Relaxed structures: P42/nmc ZrO2(001) on Fm-3m GeTe(110)

6 cells of ZrO2(001) on 3 of GeTe(110), with [100] along [1-1-2]; the film is strained by +1.2% and −4.5% in the plane and +1.1% along its normal. The learned potential PET-MAD placed the film on the substrate, for up to three pairs of terminations. DFT then relaxed up to 6 Å on each side of the interface, with the rest of the substrate held and the rest of the film rigid, and the same atoms of each slab alone.

The interface (33 Ge, 84 O, 33 Te and 42 Zr atoms), relaxed in r2SCAN+rVV10:
192
Lattice="4.2036 5.9447 0 -8.4071 5.9447 0 0 0 56" pbc="T T F"
Te 0.003 2.885 7.424
Te -4.201 8.83 7.424
Te 0.002 8.83 7.424
Ge 0.003 0.172 7.717
Ge -4.2 6.117 7.717
Ge 0.003 6.117 7.717
Ge -2.098 3.04 9.311
Ge 2.106 3.04 9.311
Ge -2.098 8.985 9.311
Te -6.303 5.878 9.554
Te -2.099 5.878 9.554
Te 2.104 5.878 9.554
Ge 0.002 0.193 11.837
Te 0 2.919 11.754
Ge -4.202 6.138 11.837
Ge 0.002 6.138 11.837
Te -4.204 8.864 11.754
Te 0 8.864 11.754
Ge -2.102 2.972 13.79
Ge 2.102 2.972 13.79
Te -6.305 5.945 13.79
Te -2.102 5.945 13.79
Te 2.102 5.945 13.79
Ge -2.102 8.917 13.79
Ge 0 0 15.892
Te -4.204 2.972 15.892
Te 0 2.972 15.892
Ge -4.204 5.945 15.892
Ge 0 5.945 15.892
Te -4.204 8.917 15.892
Ge -2.102 2.972 17.994
Ge 2.102 2.972 17.994
Te -6.305 5.945 17.994
Te -2.102 5.945 17.994
Te 2.102 5.945 17.994
Ge -2.102 8.917 17.994
Ge 0 0 20.095
Te -4.204 2.972 20.095
Te 0 2.972 20.095
Ge -4.204 5.945 20.095
Ge 0 5.945 20.095
Te -4.204 8.917 20.095
Ge -2.102 2.972 22.197
Ge 2.102 2.972 22.197
Te -6.305 5.945 22.197
Te -2.102 5.945 22.197
Te 2.102 5.945 22.197
Ge -2.102 8.917 22.197
Ge 0.06 0.225 24.224
Te -4.192 2.967 24.225
Ge -4.254 6.159 24.194
Ge -0.02 6.151 24.228
Te 0.059 2.962 24.263
Te -4.278 8.907 24.281
Te 2.044 5.941 26.358
Te -6.364 5.98 26.436
Te -1.971 5.957 26.52
Ge -2.054 9.098 26.466
Ge -2.037 3.125 26.565
Ge 2.161 3.078 26.567
Te -4.192 3.065 28.255
Ge 0.096 6.264 28.266
Ge -0.08 0.11 28.386
Te -4.024 8.867 28.543
Ge -4.243 6.076 28.589
Te -0.09 2.905 28.654
O -4.365 5.858 30.609
O -4.083 11.541 30.565
O -2.7 1.978 30.746
O -6.091 8.286 30.711
O -1.514 5.486 30.828
O -1.322 8.36 31.012
Zr -1.588 3.461 31.441
Zr -5.224 9.986 31.368
Zr 0.236 6.567 31.495
O 1.381 4.941 31.59
Zr -7.306 7.075 31.606
Zr -2.893 7.1 31.592
Zr -5.086 4.237 31.761
O -3.734 8.857 32.35
O -0.466 2.026 32.479
O -3.266 3.91 32.523
O -6.384 5.645 32.719
O -1.428 6.785 33.005
O -3.867 6.241 33.321
O -4.81 10.943 33.28
O -0.912 4.278 33.384
O 1.057 7.084 33.385
O -6.504 8.232 33.383
O -1.436 9.4 33.595
Zr -2.546 4.996 34.347
Zr -3.298 9.917 34.268
Zr 0.221 2.942 34.376
Zr -5.424 6.875 34.441
Zr 2.314 5.955 34.456
Zr -0.5 7.864 34.534
O 1.283 4.461 35.329
O -4.281 8.431 35.302
O -0.797 1.456 35.355
O -3.527 3.482 35.383
O -6.501 5.433 35.415
O -1.538 6.386 35.529
O -1.098 3.894 35.988
O -4.035 5.951 35.961
O 0.928 6.922 35.999
O -6.772 7.912 35.987
O -1.836 8.868 36.02
O -4.703 10.891 35.972
Zr -2.225 2.458 36.987
Zr -5.027 4.439 36.987
Zr -0.123 5.43 36.987
Zr -7.83 6.421 36.987
Zr -2.925 7.412 36.987
Zr -5.728 9.393 36.987
O -0.822 1.47 38.08
O -3.624 3.452 38.08
O 1.28 4.442 38.08
O -6.427 5.433 38.08
O -1.522 6.424 38.08
O -4.325 8.405 38.08
O -1.172 3.946 38.565
O -3.974 5.928 38.565
O 0.93 6.918 38.565
O -6.777 7.909 38.565
O -1.873 8.9 38.565
O -4.675 10.882 38.565
Zr 0.227 2.954 39.658
Zr -2.575 4.935 39.658
Zr 2.329 5.926 39.658
Zr -5.378 6.917 39.658
Zr -0.474 7.907 39.658
Zr -3.276 9.889 39.658
O -0.823 1.468 40.678
O -3.625 3.449 40.678
O 1.279 4.44 40.678
O -6.428 5.431 40.678
O -1.523 6.422 40.678
O -4.326 8.403 40.678
O -1.175 3.944 41.225
O -3.977 5.926 41.225
O 0.927 6.917 41.225
O -6.779 7.907 41.225
O -1.875 8.898 41.225
O -4.677 10.88 41.225
Zr -2.225 2.458 42.244
Zr -5.027 4.439 42.244
Zr -0.123 5.43 42.244
Zr -7.83 6.421 42.244
Zr -2.925 7.412 42.244
Zr -5.728 9.393 42.244
O -0.814 1.481 43.312
O -3.616 3.463 43.312
O 1.288 4.454 43.312
O -6.419 5.445 43.312
O -1.515 6.435 43.312
O -4.317 8.417 43.312
O -1.166 3.955 43.872
O -3.968 5.937 43.872
O 0.936 6.928 43.872
O -6.771 7.919 43.872
O -1.866 8.909 43.872
O -4.669 10.891 43.872
Zr 0.22 2.946 44.94
Zr -2.582 4.927 44.94
Zr 2.322 5.918 44.94
Zr -5.385 6.909 44.94
Zr -0.48 7.899 44.94
Zr -3.283 9.881 44.94
O -0.821 1.456 45.891
O -3.623 3.438 45.891
O 1.281 4.428 45.891
O -6.425 5.419 45.891
O -1.521 6.41 45.891
O -4.324 8.392 45.891
O -1.17 3.933 46.619
O -3.973 5.914 46.619
O 0.932 6.905 46.619
O -6.775 7.896 46.619
O -1.871 8.886 46.619
O -4.673 10.868 46.619
Zr -2.223 2.447 47.54
Zr -5.025 4.429 47.54
Zr -0.121 5.42 47.54
Zr -7.827 6.41 47.54
Zr -2.923 7.401 47.54
Zr -5.726 9.383 47.54
O -0.821 1.458 48.562
O -3.623 3.439 48.562
O 1.281 4.43 48.562
O -6.426 5.421 48.562
O -1.522 6.412 48.562
O -4.324 8.393 48.562

The strained slab of P42/nmc ZrO2(001) alone (84 O and 42 Zr atoms), relaxed in r2SCAN+rVV10:
126
Lattice="4.2036 5.9447 0 -8.4071 5.9447 0 0 0 32" pbc="T T F"
O 0.812 1.249 7.053
O -1.148 3.99 7.144
O 2.908 4.227 7.054
O -4.378 4.902 7.056
O 0.936 6.975 7.144
O -2.281 7.878 7.054
Zr -3.463 6.443 7.934
Zr -6.459 8.576 7.933
Zr -1.358 9.412 7.934
Zr -4.353 11.547 7.933
Zr -2.188 2.526 8.05
Zr -0.084 5.497 8.049
O -4.772 7.778 8.696
O -2.665 10.746 8.696
O -1.197 1.023 9.01
O -3.925 2.963 9.03
O 0.911 4 9.02
O -1.825 5.926 9.02
O -4.197 5.59 9.806
O -7.029 7.59 9.802
O -2.096 8.556 9.805
O -4.921 10.565 9.803
O -1.527 3.447 9.899
O 0.572 6.422 9.898
Zr 0.225 2.97 10.832
Zr -2.564 4.94 10.832
Zr 2.326 5.941 10.829
Zr -5.364 6.942 10.761
Zr -0.461 7.913 10.835
Zr -3.26 9.912 10.761
O -6.427 5.436 11.712
O -4.327 8.409 11.712
O -0.819 1.45 11.817
O -3.647 3.451 11.823
O 1.284 4.424 11.819
O -1.546 6.422 11.821
O -1.161 3.964 12.389
O -3.988 5.955 12.384
O 0.939 6.938 12.389
O -6.754 7.91 12.383
O -1.885 8.926 12.383
O -4.651 10.882 12.383
Zr -2.216 2.476 13.383
Zr -5.019 4.457 13.383
Zr -0.114 5.448 13.383
Zr -7.821 6.439 13.383
Zr -2.917 7.43 13.383
Zr -5.719 9.411 13.383
O -0.813 1.488 14.476
O -3.615 3.47 14.476
O 1.289 4.46 14.476
O -6.418 5.451 14.476
O -1.514 6.442 14.476
O -4.316 8.424 14.476
O -1.163 3.964 14.961
O -3.966 5.946 14.961
O 0.939 6.937 14.961
O -6.768 7.928 14.961
O -1.864 8.918 14.961
O -4.666 10.9 14.961
Zr 0.236 2.972 16.054
Zr -2.567 4.953 16.054
Zr 2.338 5.944 16.054
Zr -5.369 6.935 16.054
Zr -0.465 7.926 16.054
Zr -3.267 9.907 16.054
O -0.814 1.486 17.074
O -3.616 3.468 17.074
O 1.288 4.458 17.074
O -6.419 5.449 17.074
O -1.515 6.44 17.074
O -4.317 8.421 17.074
O -1.166 3.962 17.62
O -3.968 5.944 17.62
O 0.936 6.935 17.62
O -6.77 7.925 17.62
O -1.866 8.916 17.62
O -4.669 10.898 17.62
Zr -2.216 2.476 18.64
Zr -5.019 4.457 18.64
Zr -0.114 5.448 18.64
Zr -7.821 6.439 18.64
Zr -2.917 7.43 18.64
Zr -5.719 9.411 18.64
O -0.805 1.5 19.708
O -3.608 3.481 19.708
O 1.297 4.472 19.708
O -6.41 5.463 19.708
O -1.506 6.453 19.708
O -4.308 8.435 19.708
O -1.157 3.974 20.268
O -3.959 5.955 20.268
O 0.945 6.946 20.268
O -6.762 7.937 20.268
O -1.858 8.928 20.268
O -4.66 10.909 20.268
Zr 0.229 2.964 21.335
Zr -2.573 4.945 21.335
Zr 2.331 5.936 21.335
Zr -5.376 6.927 21.335
Zr -0.472 7.918 21.335
Zr -3.274 9.899 21.335
O -0.812 1.474 22.287
O -3.614 3.456 22.287
O 1.29 4.447 22.287
O -6.417 5.438 22.287
O -1.512 6.428 22.287
O -4.315 8.41 22.287
O -1.161 3.951 23.015
O -3.964 5.932 23.015
O 0.94 6.923 23.015
O -6.766 7.914 23.015
O -1.862 8.905 23.015
O -4.664 10.886 23.015
Zr -2.214 2.465 23.936
Zr -5.016 4.447 23.936
Zr -0.112 5.438 23.936
Zr -7.819 6.429 23.936
Zr -2.915 7.419 23.936
Zr -5.717 9.401 23.936
O -0.812 1.476 24.957
O -3.615 3.458 24.957
O 1.29 4.448 24.957
O -6.417 5.439 24.957
O -1.513 6.43 24.957
O -4.315 8.412 24.957
